Computed properties of V3Mo3Ge2Si (P-62m)

V3Mo3Ge2Si was built from Ti3Mo3Ge2Si (P-62m; itself a constructed crystal) by replacing Ti by V.

We optimised the atoms and lattice with plane-wave r2SCAN, keeping the symmetry. For comparison we relaxed it with the hybrid HSE06 and PBEsol.

Computing times, on virtual CPUs of a shared AMD EPYC server
Method | k-points | One run
r2SCAN | 6×6×11 | 58 s on 1 CPU
PBEsol | 6×6×11 | 35 s on 1 CPU
r2SCAN+SOC | 6×6×11 | 94 s on 2 CPUs
HSE06 | 6×6×10 | 59 s on 8 CPUs
HSE12s | 6×6×10 | 60 s on 8 CPUs
One run is the wall time to compute the 9-atom cell from scratch, at fixed geometry with those k-points, plus any analysis of its bands, orbitals and charges, which differs between methods.

The resistivity is only the part that phonons cause in a perfect, ordered crystal, by the Boltzmann equation with harmonic phonons and no thermal expansion. In tests, half of 74 compounds measured 1.1 to 2 times r2SCAN's value, or 1.2 to 2.1 times PBEsol's, in part from their defects. A quarter measured more, carbides often several times as much, and a few about a third less than was computed. With a mean free path under about 3 nm a real metal's resistivity begins to saturate. That is left out, and may be why PBEsol puts titanium's and vanadium's about 25% high. Vanadium's is 60% high in r2SCAN, which makes its coupling too strong. The mean over directions is the inverse of the mean conductivity, and is near a polycrystal's value. HSE06 tends to make a metal's bands too wide and its moments too large, so a GGA is often nearer to measurement.

Hexagonal, P-62m (No. 189), with a = 6.875 Å, c = 3.163 Å
Si 1a (0, 0, 0)
V 3f (0, 0.3950, 0)
Ge 2d (1/3, 2/3, 1/2)
Mo 3g (0, 0.7366, 1/2)

Method | Formation energy (eV/atom) | Volume per atom (Å³) | Resistivity from phonons at 300 K (mean over directions), in μΩ cm | Bulk modulus (GPa)
r2SCAN | −0.288 | 14.39 | 121 | n/a
HSE06 | −0.332 | 14.19 | n/a | n/a
PBEsol | −0.313 | 14.15 | 104 | 217

It has no band gap in r2SCAN, and the states at the Fermi level are mainly V d and Mo d. It has none in HSE06 or HSE12s either.

At 0 K, r2SCAN finds no imaginary vibration in a supercell of 144 atoms, though the machine-learned potential SevenNet-0 finds it unstable, with imaginary vibration in a supercell of 36 atoms (down to 56i cm⁻¹).